Relaxed structures: R-3m KHoS2(10-14) on P21/c As2Se3(010)

3 cells of KHoS2(10-14) on 2 of As2Se3(010), with [20-2-1] along [100]; the film is strained by +1.2% and −0.2% in the plane and +0.1% along its normal. The learned potential PET-MAD placed the film on the substrate, for up to three pairs of terminations. DFT then relaxed up to 6 Å on each side of the interface, with the rest of the substrate held and the rest of the film rigid, and the same atoms of each slab alone.

The interface (40 As, 21 Ho, 21 K, 42 S and 60 Se atoms), relaxed in r2SCAN+rVV10:
184
Lattice="8.6126 0 0 -0.1093 12.1222 0 0 0 57.6" pbc="T T F"
Se 2.314 10.37 7.016
Se 6.62 10.37 7.016
Se 2.379 4.961 7.171
Se 6.686 4.961 7.171
As 3.853 12.05 7.865
As 8.16 12.05 7.865
As 3.94 3.297 8.007
As 8.246 3.297 8.007
Se 0.331 7.639 8.064
Se 4.638 7.639 8.064
Se 2.532 1.573 9.004
Se 6.838 1.573 9.004
As 1.745 9.346 9.099
As 6.052 9.346 9.099
As 1.745 6.024 9.217
As 6.051 6.024 9.217
Se 0.171 11.004 9.923
Se 4.478 11.004 9.923
Se 0.216 4.325 10.1
Se 4.523 4.325 10.1
Se 4.123 7.921 12
Se 8.43 7.921 12
Se 4.177 1.185 12.285
Se 8.484 1.185 12.285
As 2.615 6.195 12.847
As 6.922 6.195 12.847
As 2.608 2.859 13.066
As 6.914 2.859 13.066
Se 1.806 10.65 13.112
Se 6.112 10.65 13.112
Se 4.013 4.589 14.072
Se 8.32 4.589 14.072
As 0.4 8.92 14.119
As 4.707 8.92 14.119
As 0.517 0.134 14.337
As 4.823 0.134 14.337
Se 1.97 7.246 14.9
Se 6.276 7.246 14.9
Se 2.025 1.86 15.184
Se 6.331 1.86 15.184
Se 2.172 10.262 16.991
Se 6.478 10.262 16.991
Se 2.227 4.877 17.275
Se 6.534 4.877 17.275
As 3.68 11.988 17.838
As 7.987 11.988 17.838
As 3.797 3.203 18.056
As 8.103 3.203 18.056
Se 0.184 7.533 18.103
Se 4.49 7.533 18.103
Se 2.392 1.472 19.063
Se 6.698 1.472 19.063
As 1.589 9.264 19.11
As 5.895 9.264 19.11
As 1.582 5.927 19.328
As 5.888 5.927 19.328
Se 0.02 10.938 19.891
Se 4.326 10.938 19.891
Se 0.074 4.201 20.175
Se 4.38 4.201 20.175
Se 4.123 7.921 21.982
Se 8.43 7.921 21.982
Se 4.177 1.185 22.266
Se 8.484 1.185 22.266
As 2.615 6.195 22.829
As 6.922 6.195 22.829
As 2.608 2.859 23.047
As 6.914 2.859 23.047
Se 1.806 10.65 23.094
Se 6.112 10.65 23.094
Se 4.013 4.589 24.054
Se 8.32 4.589 24.054
As 0.4 8.92 24.101
As 4.707 8.92 24.101
As 0.517 0.134 24.319
As 4.823 0.134 24.319
Se 1.97 7.246 24.881
Se 6.276 7.246 24.881
Se 2.025 1.86 25.166
Se 6.331 1.86 25.166
Se 2.425 10.185 27.1
Se 2.494 4.976 27.246
Se 6.66 10.175 27.216
Se 6.713 4.979 27.349
As 3.869 11.995 27.818
As 8.217 11.96 27.808
As 3.989 3.206 27.9
As 8.326 3.247 27.873
Se 0.393 7.562 28.426
Se 4.704 7.56 28.445
Se 2.564 1.51 28.948
Se 6.981 1.511 28.978
As 1.857 9.307 29.315
As 1.888 5.872 29.421
As 6.077 9.339 29.398
As 6.11 5.838 29.503
Se 0.35 11.085 29.923
Se 0.414 4.076 30.024
Se 4.519 11.13 29.988
Se 4.594 4.026 30.101
K 7.603 7.593 32.431
S 1.476 9.578 32.557
S 1.53 1.516 32.715
K 7.545 3.499 32.746
S 1.494 5.582 32.651
K 7.473 11.708 32.681
Ho 3.25 3.526 32.931
Ho 3.189 11.661 32.91
S 5.143 1.541 33.006
S 5.144 5.618 32.976
Ho 3.247 7.589 32.98
S 5.115 9.59 32.956
S 3.349 3.571 35.579
S 3.307 7.599 35.584
S 3.274 11.605 35.562
K 0.909 1.539 35.733
Ho 5.223 1.538 35.705
K 0.848 5.583 35.705
Ho 5.222 5.581 35.702
K 0.806 9.624 35.665
Ho 5.19 9.626 35.693
S 7.06 3.565 35.891
S 7.035 7.611 35.877
S 6.991 11.658 35.883
S 5.196 1.555 38.436
S 5.16 5.595 38.436
S 5.123 9.636 38.436
K 2.749 3.557 38.627
Ho 7.053 3.558 38.627
K 2.713 7.597 38.627
Ho 7.017 7.599 38.627
K 2.676 11.638 38.627
Ho 6.98 11.64 38.627
S 0.338 1.517 38.819
S 0.301 5.558 38.819
S 0.265 9.599 38.819
S 7.035 3.575 41.363
S 6.998 7.616 41.363
S 6.962 11.656 41.363
Ho 0.315 1.538 41.554
K 4.624 1.536 41.554
Ho 0.279 5.579 41.554
K 4.587 5.577 41.554
Ho 0.243 9.62 41.554
K 4.551 9.618 41.554
S 2.176 3.537 41.746
S 2.14 7.578 41.746
S 2.103 11.619 41.746
S 0.297 1.555 44.289
S 0.26 5.595 44.289
S 0.224 9.636 44.289
Ho 2.154 3.558 44.481
K 6.462 3.557 44.481
Ho 2.117 7.599 44.481
K 6.426 7.597 44.481
Ho 2.081 11.64 44.481
K 6.389 11.638 44.481
S 4.051 1.517 44.673
S 4.014 5.558 44.673
S 3.978 9.599 44.673
S 2.156 3.545 47.259
S 2.119 7.586 47.259
S 2.083 11.627 47.259
Ho 4.018 1.536 47.443
K 8.389 1.533 47.437
Ho 3.982 5.577 47.443
K 8.352 5.574 47.437
Ho 3.946 9.617 47.443
K 8.316 9.614 47.437
S 5.914 3.564 47.514
S 5.878 7.604 47.514
S 5.841 11.645 47.514
S 4.139 1.531 50.189
Ho 6.035 3.561 50.156
S 4.103 5.571 50.189
Ho 5.999 7.602 50.156
S 4.066 9.612 50.189
Ho 5.963 11.643 50.156
S 7.785 1.551 50.535
K 1.635 3.56 50.532
S 7.749 5.592 50.535
K 1.599 7.601 50.532
S 7.712 9.633 50.535
K 1.562 11.641 50.532

The strained slab of R-3m KHoS2(10-14) alone (21 Ho, 21 K and 42 S atoms), relaxed in r2SCAN+rVV10:
84
Lattice="8.6126 0 0 -0.1093 12.1222 0 0 0 32" pbc="T T F"
S 1.53 1.53 7.05
K 7.614 3.562 7.035
S 1.494 5.57 7.05
K 7.578 7.602 7.035
S 1.458 9.611 7.05
K 7.542 11.643 7.035
S 5.143 1.551 7.401
Ho 3.231 3.561 7.445
S 5.107 5.591 7.401
Ho 3.195 7.602 7.445
S 5.07 9.632 7.401
Ho 3.158 11.643 7.445
K 0.895 1.549 10.138
Ho 5.269 1.548 10.134
S 3.352 3.559 10.051
K 0.859 5.589 10.138
Ho 5.233 5.589 10.134
S 3.316 7.6 10.051
K 0.823 9.63 10.138
Ho 5.196 9.63 10.134
S 3.279 11.641 10.051
S 7.079 3.578 10.312
S 7.043 7.619 10.312
S 7.007 11.659 10.312
S 5.23 1.562 12.883
S 5.193 5.603 12.883
S 5.157 9.644 12.883
K 2.783 3.564 13.074
Ho 7.087 3.566 13.074
K 2.746 7.605 13.074
Ho 7.05 7.607 13.074
K 2.71 11.646 13.074
Ho 7.014 11.648 13.074
S 0.371 1.525 13.266
S 0.335 5.566 13.266
S 0.298 9.606 13.266
S 7.068 3.583 15.81
S 7.032 7.623 15.81
S 6.995 11.664 15.81
Ho 0.349 1.546 16.001
K 4.657 1.544 16.001
Ho 0.312 5.587 16.001
K 4.621 5.585 16.001
Ho 0.276 9.627 16.001
K 4.585 9.625 16.001
S 2.209 3.545 16.193
S 2.173 7.586 16.193
S 2.137 11.627 16.193
S 0.33 1.562 18.736
S 0.294 5.603 18.736
S 0.257 9.644 18.736
Ho 2.187 3.566 18.927
K 6.496 3.564 18.928
Ho 2.151 7.607 18.927
K 6.459 7.605 18.928
Ho 2.114 11.648 18.927
K 6.423 11.646 18.928
S 4.084 1.525 19.12
S 4.048 5.566 19.12
S 4.011 9.606 19.12
S 2.189 3.553 21.706
S 2.153 7.593 21.706
S 2.116 11.634 21.706
Ho 4.052 1.544 21.89
K 8.422 1.54 21.884
Ho 4.016 5.584 21.89
K 8.386 5.581 21.884
Ho 3.979 9.625 21.89
K 8.349 9.622 21.884
S 5.947 3.571 21.961
S 5.911 7.612 21.961
S 5.875 11.653 21.961
S 4.172 1.538 24.636
Ho 6.069 3.569 24.603
S 4.136 5.579 24.636
Ho 6.032 7.61 24.603
S 4.099 9.62 24.636
Ho 5.996 11.651 24.603
S 7.819 1.559 24.982
K 1.669 3.567 24.979
S 7.782 5.6 24.982
K 1.632 7.608 24.979
S 7.746 9.64 24.982
K 1.596 11.649 24.979
